Relaxed point defects in SiC (Pnnm)

Each is one defect in a periodic cell, named by the atoms that it adds and removes. Nearby atoms may have rearranged, and its site needn't be the most stable one. Unless it was free, the lattice is the bulk crystal's, which may come from another functional.

One C vacancy (C71Si72, charge -4), relaxed in r2SCAN:
143
Lattice="0 -10.1849 0 0 -5.0924 9.2352 -16.0146 0 0" pbc="T T T"
C -15.079 -9.178 -0.001
C -4.436 -8.657 0
C -0.937 -6.107 -0.001
C -15.073 -4.087 -0.001
Si -11.566 -3.421 0
Si -4.467 -1.646 -0.001
C -11.583 -1.55 0.001
C -6.224 -0.998 0
C -0.942 -1.014 -0.001
Si -15.062 -0.899 0
Si -9.782 -0.594 0
Si -9.106 -8.622 1.257
Si -3.571 -9.287 1.538
C -12.463 -9.182 1.538
C -7.051 -8.647 1.542
C -1.783 -8.641 1.541
Si -14.192 -8.547 1.529
Si -7.111 -6.78 1.541
Si -1.782 -6.747 1.538
C -14.228 -6.647 1.538
C -8.931 -6.568 1.536
C -3.561 -6.109 1.537
Si -12.422 -6.002 1.515
Si -3.573 -4.198 1.536
C -12.455 -4.083 1.548
C -7.068 -3.557 1.534
C -1.785 -3.55 1.538
Si -14.215 -3.443 1.54
Si -8.968 -3.426 1.534
Si -1.782 -1.652 1.538
C -14.235 -1.553 1.542
Si -7.102 -1.643 1.537
C -8.951 -1.547 1.545
C -3.561 -1.016 1.538
Si -12.426 -0.881 1.523
Si -11.543 -8.556 3.042
Si -4.459 -11.833 3.077
C -11.566 -11.722 3.079
C -6.22 -11.184 3.079
C -0.941 -11.199 3.078
Si -15.063 -11.078 3.076
Si -9.769 -11.06 3.066
Si -6.254 -9.28 3.059
Si -0.934 -9.29 3.082
C -15.086 -9.173 3.079
C -9.778 -9.186 3.078
C -4.438 -8.656 3.084
Si -4.459 -6.747 3.076
C -11.563 -6.633 3.072
C -6.223 -6.098 3.078
C -0.937 -6.108 3.078
Si -15.059 -5.996 3.073
Si -9.766 -5.989 3.056
Si -6.251 -4.204 3.072
Si -0.931 -4.199 3.077
C -15.075 -4.086 3.078
C -9.797 -4.089 3.08
C -4.449 -3.562 3.074
Si -11.562 -3.44 3.083
Si -7.08 -11.838 4.616
Si -1.782 -11.838 4.615
C -14.227 -11.735 4.617
C -8.945 -11.716 4.621
C -3.56 -11.201 4.618
Si -12.425 -11.083 4.619
Si -3.573 -9.289 4.619
C -12.451 -9.172 4.614
C -7.066 -8.651 4.619
C -1.788 -8.642 4.622
Si -14.218 -8.542 4.611
Si -8.964 -8.537 4.594
Si -7.082 -6.747 4.617
Si -1.783 -6.745 4.617
C -14.228 -6.644 4.616
C -8.947 -6.624 4.614
C -3.56 -6.108 4.615
Si -12.426 -5.992 4.614
Si -3.572 -4.196 4.614
C -12.453 -4.081 4.62
C -7.065 -3.558 4.613
C -1.787 -3.549 4.612
Si -14.219 -3.448 4.622
Si -8.964 -3.441 4.638
C -4.439 -3.563 6.147
Si -4.459 -11.84 6.156
C -11.563 -11.724 6.16
C -6.224 -11.191 6.156
C -0.938 -11.199 6.155
Si -15.06 -11.087 6.159
Si -9.767 -11.08 6.174
Si -6.252 -9.297 6.161
Si -0.932 -9.291 6.156
C -15.076 -9.177 6.155
C -9.796 -9.181 6.154
C -4.45 -8.654 6.158
Si -11.562 -8.533 6.153
Si -4.461 -6.74 6.156
C -11.567 -6.628 6.157
C -6.221 -6.091 6.155
C -0.943 -6.106 6.155
Si -15.064 -5.987 6.157
Si -9.77 -5.965 6.17
Si -6.256 -4.188 6.174
Si -0.936 -4.197 6.153
C -15.087 -4.081 6.153
C -9.777 -4.088 6.156
Si -11.543 -3.46 6.19
Si -3.574 -14.378 7.695
C -12.466 -14.273 7.693
C -7.053 -13.738 7.691
C -1.786 -13.733 7.694
Si -14.195 -13.638 7.703
Si -7.112 -11.872 7.691
Si -1.783 -11.838 7.695
C -14.229 -11.738 7.694
C -8.933 -11.663 7.695
C -3.562 -11.2 7.695
Si -12.424 -11.094 7.716
Si -3.574 -9.29 7.696
C -12.455 -9.174 7.688
C -7.069 -8.648 7.699
C -1.785 -8.641 7.696
Si -14.216 -8.534 7.694
Si -8.969 -8.514 7.703
Si -7.102 -6.733 7.698
Si -1.784 -6.744 7.695
C -14.236 -6.644 7.692
C -8.951 -6.635 7.693
C -3.563 -6.108 7.695
Si -12.426 -5.972 7.713
Si -9.11 -13.705 7.969
Si -6.26 -14.371 9.233
Si -0.93 -14.382 9.234
Si -11.239 -13.722 9.229
Si -4.467 -11.841 9.234
C -11.566 -11.696 9.232
C -6.226 -11.196 9.234
Si -15.056 -11.091 9.234
Si -9.78 -11.071 9.234
Si -6.25 -9.306 9.233
Si -0.93 -9.293 9.234
C -9.804 -9.169 9.233
C -4.448 -8.655 9.234

One C vacancy (C71Si72, charge +2), loosely relaxed in r2SCAN:
143
Lattice="0 -10.1849 0 0 -5.0924 9.2352 -16.0146 0 0" pbc="T T T"
Si -15.11 -1.122 0
Si -9.777 -0.9 -0.001
Si -3.583 -9.286 1.534
C -12.459 -9.189 1.52
C -7.066 -8.646 1.536
C -1.759 -8.627 1.541
Si -8.942 -8.535 1.537
Si -7.067 -6.737 1.538
Si -1.786 -6.724 1.537
C -14.238 -6.645 1.526
C -8.948 -6.629 1.538
C -3.56 -6.098 1.537
Si -12.434 -5.995 1.533
Si -3.574 -4.187 1.536
C -12.455 -4.086 1.537
C -7.067 -3.555 1.539
Si -14.224 -3.466 1.543
C -1.782 -3.532 1.533
Si -8.943 -3.444 1.538
Si -7.068 -1.647 1.538
C -14.233 -1.539 1.547
C -8.949 -1.537 1.539
C -3.558 -1.004 1.535
Si -12.433 -0.912 1.536
Si -14.185 -8.506 1.61
Si -1.796 -1.647 1.567
Si -4.45 -11.828 3.081
C -11.573 -11.725 3.078
C -6.222 -11.179 3.076
C -0.943 -11.188 3.086
Si -15.087 -11.091 3.089
Si -9.782 -11.084 3.077
Si -6.23 -9.287 3.073
Si -0.948 -9.285 3.092
C -15.08 -9.184 3.067
C -9.798 -9.19 3.071
C -4.438 -8.642 3.075
Si -11.564 -8.535 3.088
Si -4.448 -6.732 3.077
C -11.571 -6.632 3.075
C -6.223 -6.086 3.076
C -0.945 -6.097 3.075
Si -15.09 -5.995 3.083
Si -9.779 -5.988 3.076
Si -6.23 -4.193 3.078
Si -0.944 -4.188 3.075
C -15.074 -4.08 3.079
C -9.792 -4.096 3.078
C -4.445 -3.551 3.077
Si -11.562 -3.451 3.078
Si -7.067 -11.83 4.617
Si -1.794 -11.831 4.624
C -14.232 -11.736 4.617
C -8.95 -11.721 4.617
C -3.563 -11.189 4.616
Si -12.445 -11.087 4.617
Si -3.57 -9.281 4.617
C -12.455 -9.178 4.615
C -7.065 -8.646 4.613
C -1.784 -8.629 4.619
Si -14.22 -8.531 4.619
Si -8.944 -8.535 4.614
Si -7.068 -6.738 4.615
Si -1.792 -6.737 4.609
C -14.233 -6.642 4.614
C -8.95 -6.628 4.616
C -3.562 -6.097 4.615
Si -12.445 -5.994 4.614
Si -3.569 -4.189 4.614
C -12.455 -4.085 4.618
C -7.065 -3.554 4.619
C -1.783 -3.537 4.613
Si -14.221 -3.44 4.61
Si -8.943 -3.443 4.617
Si -15.091 -11.085 6.146
C -0.942 -6.095 6.147
Si -15.086 -5.997 6.143
Si -0.947 -4.192 6.141
Si -11.564 -3.442 6.144
Si -4.448 -11.825 6.154
C -11.571 -11.723 6.158
C -6.222 -11.178 6.156
C -0.944 -11.19 6.157
Si -9.779 -11.079 6.156
Si -6.231 -9.285 6.154
Si -0.944 -9.281 6.157
C -15.074 -9.177 6.152
C -9.792 -9.187 6.153
C -4.445 -8.644 6.154
Si -11.562 -8.54 6.154
Si -4.45 -6.736 6.15
C -11.573 -6.629 6.155
C -6.222 -6.086 6.156
Si -9.781 -5.99 6.156
Si -6.23 -4.194 6.159
C -15.079 -4.091 6.167
C -9.798 -4.096 6.16
C -4.438 -3.55 6.156
Si -14.188 -13.597 7.626
Si -3.583 -14.379 7.698
C -12.462 -14.279 7.712
C -7.066 -13.738 7.695
C -1.76 -13.72 7.694
Si -8.942 -13.627 7.695
Si -7.067 -11.83 7.694
Si -1.788 -11.817 7.693
C -14.239 -11.736 7.703
C -8.948 -11.721 7.695
C -3.561 -11.19 7.694
Si -12.433 -11.085 7.699
Si -3.574 -9.28 7.695
C -12.455 -9.177 7.694
Si -14.224 -8.556 7.686
C -7.067 -8.646 7.692
C -1.783 -8.623 7.697
Si -8.943 -8.536 7.694
Si -7.067 -6.739 7.694
Si -1.796 -6.739 7.664
C -14.232 -6.63 7.688
C -8.949 -6.628 7.694
C -3.559 -6.097 7.696
Si -12.434 -6.004 7.697
Si -6.233 -14.379 9.233
Si -1.022 -14.404 9.234
C -9.791 -14.283 9.233
C -4.443 -13.735 9.233
Si -11.551 -13.628 9.233
Si -4.45 -11.822 9.233
C -11.565 -11.725 9.233
C -6.223 -11.177 9.234
C -0.945 -11.189 9.232
Si -15.093 -11.075 9.232
Si -9.774 -11.079 9.234
Si -6.233 -9.284 9.233
Si -0.952 -9.285 9.232
C -15.078 -9.164 9.231
C -9.792 -9.189 9.233
C -4.446 -8.644 9.233
Si -11.561 -8.545 9.233
Si -4.451 -6.738 9.233
C -11.569 -6.634 9.234
C -6.222 -6.086 9.234
C -0.922 -6.089 9.233

One C vacancy (C71Si72, charge -2), loosely relaxed in r2SCAN:
143
Lattice="0 -10.1849 0 0 -5.0924 9.2352 -16.0146 0 0" pbc="T T T"
Si -6.223 -9.295 0.02
C -4.424 -8.662 0.013
Si -4.453 -6.754 0.006
C -6.221 -6.115 0.006
Si -9.79 -5.963 0.015
Si -6.233 -4.227 0.014
C -9.799 -4.075 0
C -4.443 -3.57 0.01
Si -4.448 -1.657 0.009
C -6.214 -1.015 0.009
C -0.937 -1.01 -0.001
Si -8.876 -8.469 1.415
C -12.397 -9.149 1.468
C -1.777 -8.637 1.541
Si -14.194 -8.523 1.5
Si -1.779 -6.743 1.539
C -14.23 -6.627 1.527
C -3.559 -6.11 1.547
Si -12.45 -5.959 1.522
Si -3.572 -4.2 1.549
C -12.452 -4.049 1.527
C -1.788 -3.546 1.539
Si -14.224 -3.422 1.523
Si -8.953 -3.43 1.541
Si -7.069 -1.651 1.545
Si -1.778 -1.65 1.54
C -14.211 -1.527 1.517
C -8.937 -1.519 1.507
C -3.557 -1.017 1.55
Si -12.408 -0.871 1.495
Si -3.559 -9.289 1.55
C -6.986 -8.618 1.581
Si -7.048 -6.727 1.565
C -8.904 -6.531 1.559
C -7.068 -3.564 1.556
Si -9.767 -11.067 3.048
C -15.053 -9.167 3.05
C -9.763 -9.169 3.005
Si -11.535 -8.522 3.021
Si -4.45 -11.837 3.09
C -11.559 -11.701 3.054
C -6.222 -11.19 3.097
C -0.93 -11.194 3.078
Si -15.057 -11.073 3.06
Si -6.214 -9.288 3.101
Si -0.921 -9.284 3.071
C -4.422 -8.658 3.099
Si -4.438 -6.747 3.092
C -11.557 -6.609 3.053
C -6.205 -6.091 3.108
C -0.939 -6.101 3.079
Si -15.071 -5.982 3.064
Si -9.764 -5.96 3.077
Si -6.247 -4.2 3.109
Si -0.943 -4.193 3.076
C -15.082 -4.069 3.058
C -9.796 -4.067 3.108
C -4.455 -3.562 3.089
Si -11.566 -3.424 3.071
Si -7.083 -11.853 4.638
Si -1.782 -11.836 4.618
C -14.223 -11.724 4.599
C -8.955 -11.723 4.62
C -3.564 -11.205 4.632
Si -12.432 -11.075 4.597
Si -3.556 -9.295 4.63
C -12.437 -9.164 4.576
C -7.059 -8.662 4.639
C -1.772 -8.64 4.616
Si -14.215 -8.527 4.592
Si -8.944 -8.546 4.584
Si -7.068 -6.753 4.634
Si -1.778 -6.745 4.619
C -14.227 -6.631 4.601
C -8.941 -6.633 4.606
C -3.554 -6.11 4.629
Si -12.436 -5.983 4.596
Si -3.585 -4.198 4.632
C -12.465 -4.073 4.593
C -1.8 -3.546 4.614
Si -14.234 -3.435 4.599
C -7.082 -3.573 4.655
Si -8.972 -3.451 4.7
C -11.584 -11.725 6.143
Si -15.068 -11.074 6.14
C -15.068 -9.167 6.134
C -9.795 -9.227 6.125
Si -11.559 -8.535 6.129
C -11.57 -6.631 6.134
Si -15.073 -5.978 6.141
Si -9.78 -5.987 6.15
Si -0.951 -4.197 6.146
C -15.104 -4.07 6.125
Si -4.468 -11.85 6.175
C -6.25 -11.222 6.192
C -0.936 -11.195 6.154
Si -9.789 -11.126 6.187
Si -6.236 -9.325 6.179
Si -0.93 -9.286 6.153
C -4.443 -8.666 6.165
Si -4.448 -6.751 6.165
C -6.214 -6.111 6.169
C -0.941 -6.106 6.156
Si -6.282 -4.213 6.224
C -9.822 -4.115 6.241
C -4.465 -3.572 6.175
Si -11.573 -3.459 6.153
C -12.533 -14.256 7.639
C -8.923 -6.737 7.615
Si -3.57 -14.385 7.705
C -1.786 -13.733 7.692
Si -14.258 -13.616 7.665
Si -7.156 -11.93 7.735
Si -1.781 -11.838 7.694
C -14.24 -11.719 7.679
C -3.56 -11.206 7.702
Si -12.452 -11.059 7.68
Si -3.567 -9.297 7.704
C -12.456 -9.151 7.668
C -7.049 -8.684 7.716
Si -8.937 -8.594 7.671
C -1.783 -8.641 7.694
Si -14.228 -8.52 7.676
Si -7.069 -6.776 7.696
Si -1.78 -6.746 7.697
C -14.234 -6.63 7.678
C -3.558 -6.114 7.704
Si -12.444 -5.967 7.673
C -7.121 -13.804 7.77
C -8.996 -11.746 7.753
Si -9.275 -13.864 8.243
Si -11.516 -13.551 9.091
Si -9.702 -5.938 9.104
Si -0.938 -14.378 9.233
C -15.082 -14.254 9.217
C -11.605 -11.64 9.223
C -0.939 -11.194 9.234
Si -15.069 -11.073 9.222
Si -0.937 -9.286 9.233
C -15.074 -9.162 9.22
Si -11.557 -8.507 9.213
C -11.543 -6.6 9.196
Si -15.067 -5.977 9.219

One C vacancy (C71Si72, charge -3, atomic moments summing to 0.4 μB), loosely relaxed in r2SCAN:
143
Lattice="0 -10.1849 0 0 -5.0924 9.2352 -16.0146 0 0" pbc="T T T"
Si -6.242 -9.288 0.008
C -4.431 -8.66 0.007
Si -4.461 -6.752 0.003
C -6.224 -6.11 0.003
Si -9.784 -5.971 0.005
Si -6.243 -4.221 0.006
Si -0.933 -4.197 -0.001
C -9.802 -4.077 0
C -4.447 -3.567 0.005
Si -4.458 -1.653 0.004
C -6.22 -1.007 0.004
C -0.939 -1.013 0
Si -8.985 -8.537 1.331
Si -3.566 -9.288 1.543
C -12.434 -9.163 1.506
C -1.781 -8.638 1.541
Si -14.196 -8.534 1.516
Si -1.781 -6.744 1.539
C -14.228 -6.636 1.533
C -8.921 -6.554 1.548
C -3.561 -6.109 1.542
Si -12.436 -5.98 1.52
Si -3.573 -4.198 1.543
C -12.453 -4.066 1.537
C -7.068 -3.561 1.546
C -1.786 -3.547 1.538
Si -14.219 -3.431 1.532
Si -8.961 -3.426 1.536
Si -1.781 -1.65 1.54
Si -7.084 -1.648 1.541
C -14.221 -1.538 1.53
C -8.943 -1.532 1.525
C -3.56 -1.016 1.544
Si -12.415 -0.875 1.509
C -7.029 -8.635 1.56
Si -7.082 -6.755 1.552
C -9.769 -9.175 3.04
Si -11.539 -8.539 3.033
Si -4.454 -11.836 3.083
C -11.561 -11.71 3.067
C -6.22 -11.187 3.088
C -0.935 -11.196 3.078
Si -15.059 -11.075 3.069
Si -9.767 -11.061 3.056
Si -6.237 -9.284 3.079
Si -0.928 -9.286 3.076
C -15.069 -9.17 3.066
C -4.433 -8.658 3.091
Si -4.45 -6.747 3.083
C -11.559 -6.621 3.064
C -6.216 -6.096 3.091
C -0.938 -6.104 3.079
Si -15.065 -5.988 3.069
Si -9.765 -5.972 3.068
Si -6.249 -4.203 3.09
Si -0.937 -4.196 3.077
C -15.078 -4.077 3.068
C -9.796 -4.076 3.092
C -4.452 -3.563 3.082
Si -11.564 -3.431 3.077
Si -7.082 -11.846 4.627
Si -1.783 -11.837 4.617
C -14.225 -11.729 4.609
C -8.95 -11.718 4.619
C -3.563 -11.203 4.625
Si -12.428 -11.08 4.609
Si -3.565 -9.292 4.624
C -12.444 -9.169 4.596
C -7.063 -8.657 4.629
C -1.78 -8.641 4.619
Si -14.215 -8.533 4.603
Si -8.954 -8.541 4.589
Si -7.076 -6.751 4.625
Si -1.781 -6.745 4.618
C -14.227 -6.637 4.608
C -8.945 -6.629 4.61
C -3.559 -6.11 4.622
Si -12.43 -5.986 4.605
Si -3.578 -4.197 4.623
C -12.458 -4.076 4.607
C -7.073 -3.565 4.632
C -1.793 -3.548 4.613
Si -14.226 -3.442 4.611
Si -8.968 -3.446 4.669
C -15.071 -9.172 6.145
C -9.797 -9.203 6.138
Si -11.56 -8.533 6.142
C -11.568 -6.629 6.145
Si -15.069 -5.983 6.149
Si -0.943 -4.197 6.15
C -15.094 -4.076 6.141
Si -4.464 -11.846 6.165
C -11.572 -11.725 6.152
C -6.236 -11.206 6.173
C -0.937 -11.197 6.155
Si -15.064 -11.081 6.15
Si -9.776 -11.102 6.18
Si -6.246 -9.311 6.171
Si -0.931 -9.289 6.155
C -4.448 -8.662 6.162
Si -4.455 -6.747 6.16
C -6.219 -6.103 6.162
C -0.942 -6.106 6.156
Si -9.774 -5.976 6.161
Si -6.268 -4.201 6.197
C -9.799 -4.102 6.194
C -4.451 -3.568 6.161
Si -11.555 -3.459 6.172
Si -3.572 -14.383 7.7
C -12.495 -14.264 7.671
C -7.082 -13.772 7.727
C -1.786 -13.733 7.693
Si -14.225 -13.628 7.686
Si -7.133 -11.903 7.712
Si -1.782 -11.838 7.694
C -14.233 -11.73 7.688
C -8.961 -11.698 7.721
C -3.561 -11.204 7.699
Si -12.437 -11.079 7.7
Si -3.571 -9.293 7.701
C -12.455 -9.165 7.678
C -7.06 -8.667 7.708
Si -8.954 -8.557 7.687
C -1.784 -8.642 7.695
Si -14.22 -8.528 7.685
Si -7.089 -6.755 7.697
C -8.941 -6.69 7.658
Si -1.782 -6.745 7.696
C -14.234 -6.637 7.685
C -3.561 -6.112 7.699
Si -12.435 -5.971 7.692
Si -9.187 -13.781 8.109
Si -0.935 -14.38 9.234
C -15.081 -14.262 9.226
Si -11.385 -13.63 9.158
C -11.585 -11.671 9.231
C -0.937 -11.197 9.234
Si -15.062 -11.082 9.229
C -15.072 -9.17 9.228
Si -11.561 -8.511 9.223
C -11.563 -6.621 9.214
Si -15.064 -5.984 9.227
Si -9.743 -5.815 9.169

One C vacancy (C71Si72, charge +1, atomic moments summing to 0.5 μB), loosely relaxed in r2SCAN:
143
Lattice="0 -10.1849 0 0 -5.0924 9.2352 -16.0146 0 0" pbc="T T T"
Si -11.533 -8.527 0
C -11.559 -6.618 -0.001
Si -15.079 -5.96 0
C -11.565 -1.529 -0.001
Si -3.576 -9.297 1.533
C -12.424 -9.172 1.525
C -1.77 -8.651 1.527
C -7.062 -8.649 1.538
Si -14.16 -8.478 1.482
Si -8.937 -8.532 1.541
Si -7.063 -6.741 1.538
Si -1.775 -6.746 1.531
C -14.223 -6.604 1.534
C -8.942 -6.624 1.539
C -3.558 -6.116 1.536
Si -12.435 -5.975 1.537
Si -3.575 -4.206 1.539
C -12.459 -4.065 1.538
C -7.07 -3.559 1.538
C -1.794 -3.559 1.545
Si -14.238 -3.439 1.544
Si -8.948 -3.441 1.539
Si -7.068 -1.651 1.538
C -14.241 -1.516 1.528
C -8.947 -1.534 1.539
C -3.571 -1.018 1.541
Si -12.441 -0.891 1.53
Si -1.813 -1.678 1.567
C -15.069 -9.163 3.004
Si -4.452 -11.838 3.082
C -11.575 -11.713 3.074
C -6.225 -11.185 3.078
C -0.941 -11.197 3.078
Si -15.082 -11.073 3.072
Si -9.785 -11.077 3.076
Si -6.228 -9.292 3.076
Si -0.939 -9.29 3.068
C -9.79 -9.184 3.076
C -4.441 -8.652 3.075
Si -11.561 -8.526 3.082
Si -4.443 -6.743 3.076
C -11.568 -6.618 3.078
C -6.22 -6.093 3.078
C -0.936 -6.109 3.073
Si -15.078 -5.982 3.083
Si -9.781 -5.984 3.078
Si -6.232 -4.2 3.078
Si -0.946 -4.201 3.083
C -15.081 -4.065 3.096
C -9.797 -4.09 3.078
C -4.448 -3.562 3.078
Si -11.572 -3.437 3.081
Si -7.07 -11.834 4.616
Si -1.783 -11.839 4.62
C -14.231 -11.719 4.614
C -8.95 -11.718 4.615
C -3.56 -11.2 4.615
Si -12.447 -11.074 4.615
Si -3.567 -9.291 4.613
C -12.456 -9.165 4.609
C -7.067 -8.65 4.615
C -1.782 -8.641 4.608
Si -14.23 -8.521 4.586
Si -8.945 -8.534 4.617
Si -7.069 -6.742 4.616
Si -1.782 -6.747 4.61
C -14.23 -6.628 4.617
C -8.949 -6.626 4.618
C -3.56 -6.108 4.615
Si -12.447 -5.982 4.618
Si -3.567 -4.199 4.617
C -12.457 -4.072 4.624
C -7.069 -3.558 4.617
C -1.782 -3.548 4.622
Si -14.231 -3.428 4.643
Si -8.947 -3.441 4.616
Si -15.08 -11.076 6.149
Si -0.946 -9.295 6.147
C -15.08 -9.166 6.136
Si -4.451 -6.745 6.149
Si -4.443 -11.836 6.154
C -11.569 -11.712 6.156
C -6.22 -11.185 6.154
C -0.938 -11.203 6.157
Si -9.782 -11.076 6.155
Si -6.231 -9.292 6.154
C -9.797 -9.183 6.154
C -4.448 -8.655 6.152
Si -11.572 -8.529 6.152
C -11.575 -6.62 6.16
C -6.224 -6.092 6.154
C -0.94 -6.106 6.153
Si -15.081 -5.981 6.158
Si -9.785 -5.985 6.157
Si -6.229 -4.199 6.155
Si -0.939 -4.198 6.16
C -15.07 -4.071 6.227
C -9.793 -4.091 6.158
C -4.443 -3.56 6.155
Si -11.566 -3.434 6.153
Si -3.577 -14.39 7.696
C -12.429 -14.266 7.712
C -7.062 -13.742 7.693
C -1.773 -13.743 7.701
Si -8.937 -13.625 7.692
Si -7.063 -11.834 7.693
Si -1.776 -11.839 7.7
C -14.228 -11.7 7.702
C -8.943 -11.716 7.693
C -3.558 -11.208 7.694
Si -12.436 -11.069 7.698
Si -3.575 -9.299 7.691
C -12.459 -9.159 7.694
C -7.07 -8.652 7.693
C -1.794 -8.652 7.685
Si -14.239 -8.534 7.685
Si -8.948 -8.534 7.693
Si -1.813 -6.771 7.663
Si -7.068 -6.743 7.694
C -14.24 -6.613 7.702
C -8.947 -6.626 7.694
C -3.571 -6.111 7.69
Si -12.441 -5.985 7.704
Si -14.168 -13.576 7.755
Si -1.003 -14.483 9.229
Si -6.231 -14.386 9.233
C -9.772 -14.276 9.234
C -4.447 -13.749 9.232
Si -4.444 -11.839 9.233
C -6.219 -11.186 9.234
C -0.935 -11.196 9.233
Si -9.773 -11.075 9.234
Si -6.233 -9.293 9.233
Si -0.957 -9.288 9.232
C -9.795 -9.182 9.234
C -15.089 -9.149 9.233
C -4.448 -8.658 9.233
Si -11.568 -8.529 9.234
Si -4.45 -6.75 9.233
C -0.991 -6.179 9.233
Si -15.165 -6.124 9.231
C -6.224 -6.095 9.234
Si -9.777 -5.985 9.234

One C vacancy (C71Si72, charge -1, atomic moments summing to 0.5 μB), loosely relaxed in r2SCAN:
143
Lattice="0 -10.1849 0 0 -5.0924 9.2352 -16.0146 0 0" pbc="T T T"
Si -6.238 -9.306 0.017
Si -0.938 -9.285 0
C -4.446 -8.665 0.008
Si -4.453 -6.755 0.003
C -11.6 -6.54 0
C -6.228 -6.119 0.002
C -0.939 -6.101 -0.001
Si -9.795 -5.963 0.01
Si -6.228 -4.228 0.009
Si -0.938 -4.192 0
C -4.445 -3.573 0.007
Si -4.443 -1.661 0.003
C -0.932 -1.01 0.001
Si -3.567 -9.293 1.543
C -12.424 -9.144 1.514
C -1.786 -8.638 1.54
Si -14.214 -8.514 1.521
Si -8.984 -8.454 1.482
Si -1.779 -6.743 1.539
C -14.229 -6.619 1.535
C -3.561 -6.112 1.542
Si -12.455 -5.949 1.535
Si -3.569 -4.202 1.546
C -12.448 -4.04 1.532
C -7.069 -3.565 1.547
C -1.788 -3.546 1.54
Si -14.227 -3.416 1.531
Si -8.949 -3.424 1.529
Si -7.06 -1.654 1.539
Si -1.776 -1.651 1.54
C -14.206 -1.522 1.524
C -8.928 -1.499 1.496
C -3.559 -1.02 1.544
Si -12.408 -0.864 1.509
C -7.066 -8.642 1.554
Si -7.065 -6.74 1.551
C -8.924 -6.543 1.553
Si -9.773 -11.068 3.049
C -9.795 -9.174 3.049
Si -4.446 -11.841 3.085
C -11.559 -11.698 3.063
C -6.221 -11.195 3.088
C -0.931 -11.195 3.078
Si -15.059 -11.068 3.067
Si -6.239 -9.297 3.085
Si -0.932 -9.285 3.074
C -15.065 -9.16 3.065
C -4.446 -8.661 3.084
Si -11.563 -8.519 3.061
Si -4.441 -6.75 3.083
C -11.564 -6.605 3.065
C -6.214 -6.101 3.09
C -0.938 -6.101 3.079
Si -15.073 -5.976 3.073
Si -9.779 -5.959 3.077
Si -6.242 -4.207 3.093
Si -0.942 -4.192 3.079
C -15.078 -4.064 3.069
C -9.796 -4.065 3.093
C -4.454 -3.567 3.086
Si -11.569 -3.419 3.078
Si -7.077 -11.855 4.627
Si -1.78 -11.837 4.619
C -14.224 -11.719 4.608
C -8.951 -11.728 4.612
C -3.566 -11.207 4.627
Si -12.439 -11.072 4.605
Si -3.565 -9.297 4.621
C -12.451 -9.162 4.603
C -7.067 -8.669 4.631
Si -8.947 -8.552 4.6
C -1.783 -8.64 4.616
Si -14.228 -8.522 4.608
Si -7.067 -6.761 4.621
Si -1.776 -6.744 4.618
C -14.227 -6.627 4.61
C -8.942 -6.639 4.593
C -3.555 -6.112 4.622
Si -12.442 -5.979 4.607
Si -3.579 -4.201 4.628
C -12.46 -4.069 4.608
C -7.078 -3.579 4.638
C -1.794 -3.547 4.62
Si -14.234 -3.43 4.612
Si -8.959 -3.451 4.662
Si -15.071 -11.071 6.148
C -15.074 -9.161 6.149
C -9.795 -9.237 6.137
Si -11.564 -8.537 6.145
C -11.567 -6.63 6.14
Si -9.781 -6.009 6.129
C -15.082 -4.067 6.149
Si -4.461 -11.851 6.17
C -11.583 -11.723 6.15
C -6.248 -11.223 6.181
C -0.938 -11.195 6.156
Si -9.794 -11.134 6.175
Si -6.231 -9.326 6.168
Si -0.937 -9.286 6.155
C -4.446 -8.669 6.16
Si -4.44 -6.755 6.157
C -6.21 -6.117 6.155
C -0.934 -6.104 6.157
Si -15.067 -5.976 6.152
Si -6.269 -4.224 6.194
Si -0.942 -4.194 6.156
C -9.814 -4.125 6.199
C -4.468 -3.575 6.172
Si -11.573 -3.45 6.161
C -8.909 -6.744 7.593
Si -3.572 -14.389 7.703
C -12.469 -14.243 7.689
C -7.126 -13.804 7.746
C -1.79 -13.733 7.696
Si -14.233 -13.608 7.692
Si -7.135 -11.913 7.722
C -9 -11.794 7.749
Si -1.781 -11.838 7.695
C -14.233 -11.713 7.689
C -3.564 -11.208 7.7
Si -12.454 -11.053 7.688
Si -3.567 -9.298 7.701
C -12.453 -9.144 7.684
C -7.047 -8.695 7.707
Si -8.929 -8.596 7.667
C -1.786 -8.64 7.696
Si -14.229 -8.513 7.687
Si -7.054 -6.79 7.681
Si -1.775 -6.745 7.697
C -14.219 -6.62 7.69
C -3.557 -6.116 7.699
Si -12.429 -5.96 7.686
Si -9.128 -13.879 7.995
Si -9.654 -5.934 9.076
C -15.078 -14.249 9.229
Si -11.511 -13.521 9.207
Si -15.071 -11.067 9.23
C -15.074 -9.156 9.229
C -9.788 -9.171 9.226
Si -11.547 -8.497 9.22
C -11.513 -6.569 9.204
C -6.216 -6.112 9.232
Si -15.064 -5.972 9.227
